Relaxed structures from a DFT study of the coincidence interface of B20 CoSi(001) with N-terminated TiN(111)

They can include metastable forms and reference structures, such as a clean host or a free molecule. Learned potentials proposed many of the starting structures, and made any amorphous part.

A slab (Co49N60Si49Ti45), relaxed in r2SCAN with the first 30 atoms held:
203
Lattice="8.7644 0 0 -4.3822 13.1466 0 0 0 29.0914" pbc="T T F"
Ti 0 1.753 21.87
Ti 2.921 1.753 21.87
Ti 5.843 1.753 21.87
Ti -1.461 4.382 21.87
Ti 1.461 4.382 21.87
Ti 4.382 4.382 21.87
Ti 0 7.012 21.87
Ti 2.921 7.012 21.87
Ti 5.843 7.012 21.87
Ti -1.461 9.641 21.87
Ti 1.461 9.641 21.87
Ti 4.382 9.641 21.87
Ti -2.921 12.27 21.87
Ti 0 12.27 21.87
Ti 2.921 12.27 21.87
N 0 0 23.091
N 2.921 0 23.091
N 5.843 0 23.091
N 1.461 2.629 23.091
N 4.382 2.629 23.091
N 7.304 2.629 23.091
N 0 5.259 23.091
N 2.921 5.259 23.091
N 5.843 5.259 23.091
N -1.461 7.888 23.091
N 1.461 7.888 23.091
N 4.382 7.888 23.091
N -2.921 10.517 23.091
N 0 10.517 23.091
N 2.921 10.517 23.091
Co 1.558 0.887 6.502
Co 5.942 0.888 6.501
Si 0.747 3.082 6.453
Si 5.132 3.085 6.459
Co 1.555 5.261 6.499
Co 5.94 5.265 6.506
Si 0.75 7.468 6.454
Si 5.134 7.468 6.453
Co -2.822 9.653 6.5
Co 1.561 9.651 6.5
Si 0.752 11.849 6.457
Si -3.632 11.852 6.453
Si 3.747 0.824 7.068
Si 8.127 0.825 7.07
Si -0.639 5.203 7.074
Si 3.743 5.2 7.07
Si -0.633 9.592 7.074
Si 3.748 9.588 7.07
Co 2.902 3.05 7.297
Co 7.284 3.055 7.299
Co -1.478 7.435 7.296
Co 2.904 7.431 7.288
Co -1.477 11.82 7.295
Co 2.906 11.817 7.295
Co 0.649 2.143 8.581
Co 5.031 2.144 8.582
Si 1.523 4.363 8.586
Si 5.913 4.362 8.598
Co 0.657 6.518 8.573
Co 5.042 6.521 8.573
Si -2.84 8.758 8.583
Si 1.547 8.753 8.584
Co 0.665 10.913 8.584
Co 5.037 10.913 8.577
Si -2.848 13.133 8.585
Si 1.538 13.134 8.583
Si 2.908 2.164 9.408
Si 7.284 2.179 9.411
Si -1.475 6.544 9.4
Si 2.91 6.535 9.388
Co -0.578 8.71 9.449
Si 2.911 10.941 9.415
Si -1.463 10.952 9.407
Co -0.618 4.315 9.487
Co 3.787 4.292 9.454
Co 3.787 8.693 9.456
Co -0.587 13.089 9.46
Co 3.783 13.077 9.468
Co 1.595 0.849 10.714
Co 5.979 0.865 10.693
Co 1.599 5.213 10.726
Co 5.96 5.207 10.749
Co -2.787 9.634 10.717
Co 1.62 9.61 10.736
Si 0.708 3.003 10.769
Si 0.715 7.372 10.778
Si 5.11 7.371 10.773
Si -3.673 11.756 10.807
Si 0.743 11.795 10.826
Si 5.079 2.96 10.863
Si 8.026 0.75 11.64
Si 3.691 5.097 11.615
Co -1.52 7.373 11.585
Co 2.864 7.37 11.639
Si 3.719 9.511 11.635
Si -0.638 9.594 11.589
Co -1.496 11.818 11.631
Si 3.757 0.791 11.66
Co 2.866 2.995 11.671
Co 7.197 3.051 11.749
Si -0.722 5.185 11.71
Co 2.84 11.804 11.675
Co 0.574 2.126 12.793
Co 5.007 6.395 12.833
Si 1.476 0.024 12.894
Co 0.763 6.419 12.851
Si -2.805 8.789 12.899
Co 4.99 10.84 12.873
Co 0.807 10.873 12.894
Co 5.047 2.047 13.025
Si 1.542 4.291 12.988
Si 1.605 8.734 13.035
Si 5.879 4.342 13.063
Co -0.641 8.676 13.637
Co 3.813 8.376 13.803
Co 3.517 0.064 13.887
Si 7.265 2.03 13.866
Si 2.882 6.265 13.92
Si 1.448 13.041 13.927
Co 3.79 13.015 13.872
Co -0.507 4.268 14.015
Si 2.956 10.71 13.972
Si 2.451 2.163 14.079
Co 3.694 4.055 14.109
Si -0.926 10.798 14.27
Si 0.111 6.882 14.835
Si 5.777 6.893 14.82
Co -2.765 12.069 14.916
N -1.451 7.686 15.449
N 7.339 2.722 15.515
N 2.993 5.37 15.556
N 2.945 0.009 15.725
N 1.572 2.521 15.653
N 4.393 2.749 15.655
N -0.027 5.312 15.66
N 4.503 7.866 15.689
N 2.869 10.54 15.74
N -4.354 13.095 15.669
N 1.449 13.084 15.732
N 5.851 5.437 15.814
N 1.304 7.777 15.812
N -0.093 10.543 15.84
N -2.931 10.474 15.853
Ti 2.904 8.705 16.627
Ti 7.36 0.849 16.689
Ti 4.372 0.967 16.657
Ti 0.066 3.5 16.683
Ti 2.953 3.569 16.719
Ti 5.838 3.597 16.672
Ti 1.467 0.905 16.803
Ti 1.422 11.411 16.834
Ti 4.359 11.397 16.777
Ti 1.514 6.075 16.921
Ti -0.008 8.84 16.874
Ti -2.939 8.916 16.867
Ti -1.477 11.45 16.942
Ti -1.441 6.077 16.999
Ti 4.356 6.125 16.957
N 0.004 1.772 18.008
N 2.942 1.77 18.043
N 5.859 1.767 17.98
N -1.444 4.362 18.046
N 1.465 4.356 18.046
N 1.447 9.628 18.048
N 4.393 4.385 18.056
N -0.003 7.01 18.131
N 2.912 7.049 18.084
N 5.852 7.049 18.129
N -1.465 9.64 18.14
N 4.354 9.639 18.062
N -2.936 12.286 18.114
N 0.006 12.296 18.113
N 2.913 12.293 18.056
Ti 4.396 2.685 19.249
Ti 7.316 2.669 19.228
Ti 2.934 0.035 19.332
Ti 5.842 0.036 19.297
Ti 8.759 0.011 19.3
Ti 1.465 2.659 19.271
Ti 2.916 5.25 19.306
Ti 5.836 5.25 19.321
Ti 0.012 5.251 19.325
Ti -1.471 7.867 19.348
Ti 1.457 7.875 19.291
Ti 4.361 7.87 19.317
Ti -2.928 10.523 19.345
Ti -0.013 10.507 19.347
Ti 2.904 10.504 19.282
N 1.459 0.895 20.474
N 4.389 0.898 20.469
N 7.297 0.896 20.459
N 0.003 3.504 20.474
N 2.926 3.507 20.476
N 5.848 3.504 20.472
N -1.457 6.136 20.504
N 1.464 6.136 20.502
N 4.382 6.141 20.497
N 0 8.785 20.495
N 2.922 8.786 20.485
N 5.834 8.779 20.497
N -1.465 11.421 20.499
N 1.465 11.417 20.471
N 4.368 11.415 20.484

A slab (Co50N60Si50Ti45), relaxed in r2SCAN with the first 30 atoms held:
205
Lattice="8.7644 0 0 -4.3822 13.1466 0 0 0 29.0914" pbc="T T F"
Ti 0 1.753 21.87
Ti 2.921 1.753 21.87
Ti 5.843 1.753 21.87
Ti -1.461 4.382 21.87
Ti 1.461 4.382 21.87
Ti 4.382 4.382 21.87
Ti 0 7.012 21.87
Ti 2.921 7.012 21.87
Ti 5.843 7.012 21.87
Ti -1.461 9.641 21.87
Ti 1.461 9.641 21.87
Ti 4.382 9.641 21.87
Ti -2.921 12.27 21.87
Ti 0 12.27 21.87
Ti 2.921 12.27 21.87
N 0 0 23.091
N 2.921 0 23.091
N 5.843 0 23.091
N 1.461 2.629 23.091
N 4.382 2.629 23.091
N 7.304 2.629 23.091
N 0 5.259 23.091
N 2.921 5.259 23.091
N 5.843 5.259 23.091
N -1.461 7.888 23.091
N 1.461 7.888 23.091
N 4.382 7.888 23.091
N -2.921 10.517 23.091
N 0 10.517 23.091
N 2.921 10.517 23.091
Co -0.097 2.06 6.323
Co 4.284 2.054 6.322
Si -0.906 4.256 6.305
Si 3.473 4.252 6.295
Si -0.911 8.612 6.309
Si 3.468 8.616 6.294
Co -0.102 10.793 6.328
Co 4.277 10.798 6.322
Si -0.905 13.009 6.264
Si 3.475 13.017 6.266
Co -0.099 6.429 6.36
Co 4.281 6.429 6.352
Si 2.09 1.993 6.897
Si 6.474 1.994 6.895
Si 2.087 6.367 6.919
Si 6.471 6.369 6.925
Si -2.299 10.733 6.89
Si 2.082 10.734 6.896
Co 1.247 4.224 7.144
Co 5.628 4.223 7.132
Co 1.244 8.589 7.149
Co 5.622 8.585 7.137
Co -3.136 12.975 7.096
Co 1.245 12.972 7.102
Si 4.266 1.148 8.396
Si -0.1 1.159 8.4
Co -0.988 3.314 8.422
Co 3.379 3.306 8.418
Si 4.259 5.531 8.438
Co -0.999 7.679 8.444
Co 3.366 7.685 8.43
Si -0.12 9.901 8.432
Si 4.246 9.901 8.417
Co -0.992 12.057 8.379
Co 3.384 12.058 8.376
Si -0.118 5.534 8.456
Co 6.528 1.103 9.243
Si 5.639 3.339 9.227
Si -3.127 12.072 9.183
Si 1.249 12.074 9.207
Co 2.133 1.099 9.268
Si 1.254 3.343 9.256
Co 2.121 5.485 9.323
Co 6.516 5.482 9.328
Si 1.239 7.719 9.278
Si 5.626 7.709 9.252
Co -2.25 9.837 9.28
Co 2.114 9.855 9.321
Co 4.323 2 10.529
Co 4.337 10.754 10.547
Si 3.431 12.896 10.547
Co -0.067 2.025 10.57
Si 3.428 4.153 10.636
Co -0.066 6.405 10.629
Co 4.304 6.401 10.577
Si 3.426 8.553 10.639
Co -0.073 10.745 10.579
Si -0.921 12.9 10.574
Si -0.928 4.176 10.682
Si -0.947 8.532 10.699
Si 6.494 1.932 11.382
Si -2.304 10.662 11.427
Co -3.166 12.932 11.37
Co 1.21 12.928 11.39
Si 2.055 1.931 11.452
Co 5.581 4.188 11.45
Si 2.046 6.311 11.498
Si 6.434 6.374 11.489
Co 5.582 8.574 11.499
Co 1.195 4.202 11.566
Co 1.176 8.584 11.595
Si 1.99 10.725 11.553
Co 3.46 12.013 12.63
Si -0.117 1.082 12.713
Co 3.406 3.194 12.699
Co 3.332 7.666 12.696
Co -0.97 11.966 12.71
Si 4.259 1.036 12.752
Si 4.204 5.573 12.827
Co -1.015 7.688 12.845
Si 4.263 9.853 12.838
Co -0.955 3.318 12.859
Si -0.089 5.619 12.942
Si -0.156 9.871 12.98
Si 5.558 3.057 13.43
Si -3.172 11.97 13.448
Co 6.496 1.013 13.48
Co 2.103 0.869 13.613
Co 6.298 5.572 13.644
Co 2.251 9.857 13.737
Co 2.147 5.371 13.788
Co -2.467 9.864 13.841
Si 1.494 3.178 13.899
Si 1.331 7.644 13.878
Si 5.314 7.72 13.954
Si 2.923 12.207 14.718
Co -0.076 1.781 14.803
Si -0.143 12.151 14.757
Si -1.244 4.239 14.902
Co 4.432 4.319 14.86
N 1.396 12.979 15.373
N 6.013 5.184 15.617
N 2.899 5.263 15.629
N 4.48 7.81 15.602
N 1.394 7.896 15.643
N 2.865 10.618 15.574
N 1.442 2.682 15.714
N -2.899 10.542 15.66
N -1.363 13.124 15.664
N 4.183 13.104 15.683
N 4.397 2.66 15.832
N 7.326 2.75 15.841
N -0.077 5.127 15.838
N -0.016 10.674 15.752
N -1.418 7.887 15.853
Ti 1.488 6.107 16.64
Ti -2.887 8.824 16.639
Ti 2.957 8.806 16.609
Ti 1.48 0.824 16.663
Ti 4.385 6.18 16.742
Ti -0.027 8.849 16.715
Ti 4.374 1.032 16.794
Ti 2.91 3.52 16.772
Ti -1.44 6.269 16.847
Ti 4.434 11.335 16.821
Ti 7.298 0.977 16.877
Ti 5.822 3.528 16.927
Ti -1.529 11.371 16.899
Ti 0.063 3.484 17.044
Ti 1.45 11.359 16.953
N 2.903 1.751 18.042
N 2.93 7.03 17.967
N 1.474 9.639 18.025
N 4.37 9.628 17.999
N -2.941 12.304 18.048
N -0.003 1.717 18.088
N 5.837 1.761 18.113
N 1.485 4.416 18.114
N 4.374 4.408 18.077
N 0.023 7.014 18.058
N 5.835 7.014 18.068
N -1.459 9.647 18.071
N -0.001 12.304 18.096
N 2.908 12.282 18.084
N -1.46 4.387 18.187
Ti 1.475 7.928 19.214
Ti 4.382 7.915 19.245
Ti 5.832 0.002 19.322
Ti 1.469 2.595 19.322
Ti 4.376 2.623 19.318
Ti 2.92 5.262 19.287
Ti 5.847 5.271 19.348
Ti -1.47 7.949 19.296
Ti -2.94 10.526 19.282
Ti 0.002 10.526 19.321
Ti 2.923 10.528 19.307
Ti -1.465 13.122 19.301
Ti 4.376 13.141 19.268
Ti 7.282 2.617 19.37
Ti 0.007 5.282 19.362
N 1.466 0.881 20.49
N 4.371 0.885 20.488
N 7.298 0.881 20.499
N 0.011 3.518 20.499
N 2.918 3.523 20.493
N 5.832 3.525 20.509
N -1.459 6.161 20.486
N 1.466 6.161 20.472
N 4.381 6.162 20.468
N 0.002 8.775 20.47
N 2.927 8.776 20.453
N 5.838 8.773 20.476
N -1.465 11.402 20.484
N 1.463 11.397 20.487
N 4.378 11.391 20.49

A periodic cell (Co72N60Si72Ti45), relaxed in r2SCAN with the first 54 atoms held:
249
Lattice="8.7644 0 0 -4.3822 13.1466 0 0.7467 -0.1852 22.2947" pbc="T T T"
Co 1.441 0.448 0.734
Si 4.547 2.918 0.748
Si 4.581 7.319 0.724
Co -2.88 9.243 0.742
Co 1.385 9.431 0.735
Co 5.487 0.433 0.84
Si 0.558 2.985 0.772
Si 0.141 11.432 0.771
Si -0.956 5.125 0.852
Co 1.426 5.164 0.874
Co 5.49 5.196 0.863
Si 0.534 7.27 0.902
Si 4.92 11.457 0.905
Si 7.8 0.486 0.99
Co 6.88 2.841 1.13
Co 2.645 11.493 1.634
Si 3.423 0.449 1.713
Si -0.859 9.251 1.744
Si 3.441 4.921 1.753
Co -1.702 7.146 1.796
Si 3.469 9.262 1.762
Co 2.548 2.767 1.883
Co 2.6 7.184 1.947
Co -1.803 11.459 1.948
Ti 0.09 1.75 20.282
Ti 5.977 6.956 20.287
Ti 0.124 12.297 20.315
Ti 6.015 1.684 20.41
Ti 7.395 4.309 20.448
Ti 1.597 4.384 20.423
Ti 4.493 4.379 20.363
Ti 3.064 6.923 20.417
Ti 0.034 7.047 20.441
Ti 3.074 1.722 20.45
Ti 1.582 9.596 20.45
Ti 4.477 9.56 20.457
Ti -1.312 9.662 20.532
Ti -2.784 12.291 20.459
Ti 3.059 12.15 20.577
N 5.958 -0.015 21.348
N 5.948 5.239 21.332
N 3.077 0.031 21.399
N 1.532 2.603 21.359
N 4.574 2.638 21.431
N 7.462 2.602 21.434
N 3.011 5.203 21.428
N 0.084 5.272 21.402
N 8.906 0.105 21.504
N 4.559 7.703 21.455
N -1.406 7.953 21.482
N 0.186 10.664 21.494
N 1.567 7.877 21.601
N 3.033 10.432 21.569
N 5.918 10.471 21.628
Co 0.272 1.769 2.694
Co 4.819 1.874 2.905
Si 5.752 4.079 2.934
Si 1.224 4.102 3.034
Co 0.408 6.203 3.028
Co 4.809 10.548 3.021
Co 0.449 10.611 3.032
Si 1.313 12.822 3.006
Si -3.146 12.872 3.03
Co 4.817 6.246 3.07
Si 5.688 8.433 3.068
Si 1.28 8.493 3.113
Si 7.012 1.872 3.683
Si 2.668 1.848 3.88
Co -0.853 3.958 3.94
Co 3.577 4 3.942
Si -1.699 6.205 3.852
Si 2.656 10.675 3.864
Co 3.532 12.783 3.924
Si 2.678 6.241 3.951
Co -0.832 8.383 3.97
Co 3.557 8.415 3.992
Si -1.696 10.618 3.968
Co -0.834 12.785 3.952
Co 1.324 0.553 5.192
Co 5.726 0.558 5.167
Si 0.453 2.66 5.214
Si 4.876 2.668 5.209
Co 1.334 4.905 5.203
Co 5.738 4.901 5.182
Co 1.342 9.332 5.241
Co 5.721 9.312 5.241
Si 0.477 7.06 5.272
Si 4.874 7.058 5.269
Si 0.48 11.471 5.274
Si 4.848 11.46 5.262
Si 7.846 0.504 6.045
Si 3.484 0.491 6.078
Co 2.602 2.711 6.097
Co 6.989 2.711 6.1
Si -0.897 4.862 6.057
Si 3.492 4.859 6.065
Co -1.761 7.111 6.125
Co 2.611 7.119 6.134
Si -0.893 9.259 6.11
Si 3.475 9.28 6.103
Co 2.615 11.513 6.129
Co -1.768 11.503 6.154
Co 0.418 1.805 7.377
Co 4.811 1.802 7.383
Si 5.674 4.033 7.415
Si 1.29 4.05 7.415
Co 0.426 6.201 7.399
Co 4.806 6.191 7.385
Co 0.417 10.603 7.421
Co 4.792 10.597 7.425
Si -3.1 12.815 7.449
Si 5.685 8.447 7.454
Si 1.292 8.453 7.468
Si 1.284 12.813 7.471
Si 2.672 1.84 8.249
Si -1.7 6.253 8.249
Si 7.039 1.851 8.259
Co -0.854 4 8.284
Co 3.534 3.976 8.277
Si 2.668 6.251 8.254
Co -0.837 8.408 8.341
Co 3.525 8.408 8.317
Si -1.695 10.64 8.317
Si 2.643 10.654 8.301
Co 3.512 12.759 8.329
Co -0.842 12.753 8.355
Co 5.747 4.896 9.529
Co 1.36 0.524 9.569
Co 5.722 0.531 9.599
Si 0.495 2.693 9.555
Co 1.36 4.927 9.552
Si 4.868 7.07 9.57
Co 5.767 9.309 9.579
Co 1.339 9.356 9.582
Si 4.857 11.461 9.641
Si 4.847 2.636 9.659
Si 0.492 7.107 9.67
Si 0.442 11.442 9.838
Si 3.471 4.817 10.408
Si 7.81 0.439 10.491
Si 3.508 0.491 10.517
Co 2.642 2.7 10.488
Co 6.998 2.761 10.504
Si -0.886 4.877 10.452
Co -1.758 7.065 10.453
Co 2.599 7.109 10.497
Si 3.416 9.209 10.487
Si -0.82 9.233 10.585
Co -1.754 11.437 10.612
Co 2.465 11.543 10.829
Co 0.39 1.85 11.572
Co 4.79 6.128 11.574
Co 4.739 10.544 11.639
Co 0.484 6.164 11.725
Si 1.331 4.06 11.777
Si 5.66 4.052 11.761
Si 5.633 8.392 11.77
Si -3.149 12.86 11.809
Co 4.837 1.821 11.908
Co 0.317 10.47 12.39
Si 1.229 12.82 12.53
Si 7.116 1.853 12.615
Si 2.721 6.035 12.621
Si 2.335 1.872 12.744
Co -1.078 8.121 12.653
Co 3.618 8.144 12.652
Si 1.236 8.186 12.663
Co -1.082 12.871 12.676
Co 3.573 3.88 12.783
Co -0.688 4.065 12.777
Si 6.781 5.998 12.783
Si 2.752 10.326 12.751
Si -2.021 10.399 12.767
Co 3.634 12.865 12.789
N 7.379 2.649 14.188
N 4.495 2.689 14.232
N 3.026 5.244 14.214
N 1.64 2.464 14.314
N 0.055 5.17 14.336
N 1.606 13.018 14.31
N 8.918 -0.051 14.413
N 6.022 5.43 14.351
N 1.547 7.852 14.405
N 4.471 7.931 14.382
N -2.738 10.491 14.38
N 0.165 10.527 14.38
N 3.035 -0.008 14.465
N -1.35 7.885 14.482
N 2.99 10.517 14.457
Ti 4.519 0.971 15.235
Ti 7.443 0.841 15.343
Ti 0.152 3.475 15.27
Ti 3.042 3.507 15.37
Ti 5.936 3.561 15.365
Ti 1.514 6.088 15.397
Ti 4.522 6.206 15.362
Ti 3.055 8.737 15.406
Ti 5.956 8.749 15.449
Ti 0.095 8.819 15.355
Ti -1.289 11.433 15.391
Ti 4.529 11.407 15.376
Ti 1.581 0.826 15.494
Ti -1.312 6.168 15.513
Ti 1.559 11.376 15.532
N 5.959 1.757 16.602
N 1.568 4.338 16.637
N 4.494 4.404 16.62
N 7.431 4.351 16.65
N 0.103 1.728 16.668
N 3.074 1.747 16.663
N 0.137 6.995 16.723
N 3.015 6.996 16.677
N 5.949 7.024 16.705
N -1.331 9.641 16.735
N 4.495 9.637 16.721
N -2.804 12.226 16.721
N 0.124 12.257 16.727
N 3.058 12.256 16.696
N 1.568 9.619 16.751
Ti 7.421 2.644 17.828
Ti 8.867 -0.056 17.949
Ti 3.054 -0.001 17.895
Ti 5.981 0.033 17.869
Ti 1.582 2.617 17.873
Ti 4.515 2.617 17.856
Ti 0.117 5.208 17.924
Ti 3.048 5.248 17.853
Ti 5.947 5.264 17.87
Ti -1.325 7.9 17.925
Ti 1.572 7.88 17.927
Ti 4.474 7.87 17.928
Ti -2.8 10.499 17.957
Ti 0.11 10.492 17.955
Ti 3.057 10.496 17.974
N 1.595 0.86 19.119
N 4.507 0.906 19.099
N 7.423 0.866 19.082
N 0.11 3.498 19.077
N 3.034 3.491 19.088
N 5.971 3.492 19.064
N -1.322 6.126 19.098
N 1.563 6.124 19.124
N 4.479 6.101 19.099
N 1.611 11.387 19.137
N 3.032 8.727 19.188
N 0.11 8.78 19.187
N 5.966 8.773 19.152
N -1.356 11.388 19.154
N 4.5 11.366 19.207

A slab (Co72N60Si72Ti45), relaxed in r2SCAN with the first 54 atoms held:
249
Lattice="8.7644 0 0 -4.3822 13.1466 0 0 0 33.8956" pbc="T T F"
Ti 0.09 1.75 12.594
Ti 5.977 6.956 12.599
Ti 0.124 12.297 12.627
Ti 6.015 1.684 12.721
Ti 1.597 4.384 12.735
Ti 4.493 4.379 12.675
Ti 3.064 6.923 12.729
Ti 3.074 1.722 12.762
Ti -1.37 4.309 12.76
Ti 0.034 7.047 12.753
Ti 1.582 9.596 12.762
Ti 4.477 9.56 12.769
Ti -1.312 9.662 12.844
Ti -2.784 12.291 12.771
Ti 3.059 12.15 12.889
N 5.948 5.239 13.643
N 3.077 0.031 13.71
N 1.532 2.603 13.671
N 4.574 2.638 13.742
N 7.462 2.602 13.745
N 3.011 5.203 13.74
N 0.084 5.272 13.714
N 1.576 13.132 13.66
N 0.142 0.105 13.816
N 4.559 7.703 13.766
N -1.406 7.953 13.794
N 0.186 10.664 13.806
N 1.567 7.877 13.913
N 3.033 10.432 13.88
N -2.846 10.471 13.94
Co 2.188 0.262 15.34
Si 5.327 7.133 15.331
Co -2.133 9.058 15.349
Co 2.132 9.245 15.341
Co 6.234 0.248 15.446
Si 5.294 2.733 15.354
Si 1.304 2.799 15.379
Si 0.887 11.247 15.377
Si -0.209 4.94 15.458
Co 2.172 4.979 15.48
Co 6.237 5.01 15.469
Si 1.281 7.085 15.508
Si -3.098 11.272 15.511
Si 8.546 0.301 15.596
Co 7.627 2.656 15.736
Co 3.392 11.308 16.24
Si 4.17 0.264 16.319
Si 4.188 4.735 16.359
Co -0.956 6.961 16.402
Si -0.113 9.065 16.35
Si 4.215 9.076 16.368
Co 3.294 2.582 16.489
Co 3.347 6.999 16.553
Co -1.056 11.274 16.554
N 1.582 2.651 6.742
N 4.501 2.651 6.741
N 7.425 2.651 6.737
N 3.039 5.293 6.749
N 5.963 5.295 6.74
N 0.122 0.011 6.768
N 3.042 0.016 6.766
N 5.964 0.015 6.762
N 0.123 5.294 6.751
N -1.339 7.924 6.768
N 1.583 7.92 6.776
N 4.499 7.923 6.773
N -2.802 10.54 6.786
N 0.122 10.539 6.781
N 3.043 10.536 6.789
Ti 1.578 0.935 7.513
Ti 4.505 0.933 7.51
Ti 7.427 0.935 7.51
Ti 0.122 3.569 7.497
Ti 3.042 3.571 7.501
Ti 5.963 3.57 7.49
Ti -1.34 6.2 7.516
Ti 1.58 6.198 7.53
Ti 4.503 6.196 7.516
Ti -2.804 8.818 7.547
Ti 0.122 8.819 7.546
Ti -1.34 11.445 7.542
Ti 1.583 11.448 7.547
Ti 3.041 8.82 7.559
Ti 4.502 11.444 7.561
N -1.343 4.367 9.036
N 1.583 4.365 9.049
N 4.5 4.376 9.039
N 0.121 1.74 9.052
N 3.042 1.74 9.059
N 5.965 1.737 9.051
N 0.119 7.01 9.074
N 3.033 7.007 9.074
N 5.969 7.011 9.057
N -1.337 9.636 9.096
N 1.576 9.628 9.106
N 4.504 9.635 9.095
N -2.802 12.25 9.092
N 0.123 12.246 9.079
N 3.046 12.247 9.08
Ti 1.576 2.632 10.149
Ti 7.419 2.662 10.12
Ti 4.503 2.632 10.173
Ti 0.118 5.286 10.212
Ti 3.037 5.272 10.165
Ti 5.959 5.289 10.157
Ti -1.339 7.909 10.189
Ti 1.585 7.89 10.243
Ti 4.483 7.898 10.223
Ti 0.126 10.515 10.205
Ti -4.269 13.116 10.223
Ti -1.355 13.142 10.171
Ti 1.609 13.137 10.184
Ti -2.808 10.491 10.253
Ti 3.052 10.494 10.261
N 1.591 0.86 11.423
N 4.504 0.895 11.402
N 7.427 0.86 11.393
N 0.106 3.501 11.377
N 3.038 3.496 11.404
N 5.969 3.492 11.376
N -1.326 6.142 11.398
N 1.558 6.13 11.44
N 4.486 6.105 11.399
N 1.608 11.382 11.446
N 3.035 8.725 11.493
N -2.799 8.775 11.458
N 0.109 8.778 11.483
N -1.352 11.393 11.453
N 4.5 11.366 11.508
Co 1.019 1.585 17.299
Co 5.566 1.692 17.511
Si 6.5 3.894 17.545
Si 1.972 3.915 17.646
Co 1.154 6.016 17.636
Co -3.209 10.361 17.624
Co 1.196 10.424 17.636
Si 2.06 12.638 17.61
Si -2.398 12.688 17.634
Co 5.561 6.058 17.677
Si -2.331 8.243 17.673
Si 2.026 8.306 17.718
Si 7.761 1.691 18.288
Si 3.415 1.668 18.488
Si -0.954 6.018 18.461
Si 3.403 10.487 18.468
Co 4.279 12.599 18.526
Co -0.106 3.775 18.553
Co 4.322 3.818 18.552
Si 3.422 6.054 18.56
Co -0.085 8.192 18.576
Co 4.303 8.224 18.598
Si -0.949 10.429 18.569
Co -0.086 12.603 18.556
Co 2.068 0.375 19.791
Co 6.476 0.381 19.766
Si 1.199 2.481 19.833
Si 5.624 2.491 19.82
Co 2.081 4.72 19.819
Co 6.484 4.719 19.795
Co -2.297 9.119 19.84
Co 2.09 9.141 19.844
Si 1.221 6.869 19.884
Si 5.617 6.867 19.884
Si -3.17 11.274 19.859
Si 1.226 11.285 19.871
Si 8.6 0.326 20.648
Si 4.227 0.319 20.675
Co 3.347 2.538 20.708
Co 7.734 2.536 20.713
Si -0.152 4.676 20.675
Si 4.24 4.677 20.685
Co -1.019 6.918 20.739
Si -0.151 9.066 20.71
Si 4.224 9.085 20.707
Co -1.026 11.32 20.743
Co 3.361 11.326 20.728
Co 3.358 6.926 20.75
Co 1.169 1.628 21.998
Co 5.555 1.631 21.988
Co 1.168 6.004 22.017
Co 5.554 6.003 22.014
Co -3.213 10.403 22.011
Co 1.17 10.406 22.011
Si 2.043 12.647 22.047
Si 2.038 3.861 22.054
Si 6.428 3.863 22.051
Si -2.34 8.25 22.069
Si 2.04 8.254 22.072
Si -2.349 12.641 22.054
Si 3.412 1.676 22.86
Si 7.793 1.676 22.859
Co -0.103 3.818 22.916
Co 4.28 3.816 22.911
Si -0.969 6.054 22.875
Si 3.414 6.054 22.878
Co -0.102 8.205 22.929
Co 4.28 8.208 22.927
Si -0.971 10.446 22.879
Si 3.41 10.45 22.874
Co -0.1 12.593 22.912
Co 4.278 12.594 22.911
Co 2.1 0.358 24.196
Co 6.482 0.359 24.195
Co 2.101 4.734 24.199
Co 6.483 4.734 24.199
Co -2.281 9.123 24.205
Co 2.101 9.125 24.206
Si 1.219 2.502 24.257
Si 5.602 2.502 24.254
Si 1.221 6.885 24.266
Si 5.602 6.885 24.265
Si -3.165 11.273 24.262
Si 1.219 11.275 24.263
Si 4.234 0.301 25.069
Si 8.616 0.301 25.069
Co 3.356 2.527 25.076
Co 7.737 2.527 25.078
Si -0.147 4.679 25.072
Si 4.236 4.679 25.071
Co -1.027 6.909 25.085
Co 3.357 6.909 25.085
Si -0.147 9.064 25.079
Si 4.235 9.065 25.077
Co -1.027 11.295 25.083
Co 3.355 11.295 25.083
Co 1.216 1.617 26.365
Co 5.598 1.617 26.364
Co 1.216 5.997 26.37
Co 5.599 5.997 26.369
Co -3.166 10.384 26.369
Co 1.215 10.383 26.37
Si 2.058 3.844 26.59
Si 6.44 3.844 26.589
Si -2.325 8.229 26.594
Si 2.057 8.228 26.596
Si -2.325 12.613 26.59
Si 2.057 12.612 26.592
Si 3.444 1.587 27.202
Si 7.827 1.586 27.203
Co -0.13 3.783 27.159
Co 4.252 3.783 27.159
Si -0.938 5.965 27.207
Si 3.445 5.966 27.207
Co -0.132 8.166 27.163
Co 4.252 8.167 27.162
Si -0.938 10.351 27.208
Si 3.444 10.351 27.208
Co -0.131 12.552 27.159
Co 4.251 12.551 27.159
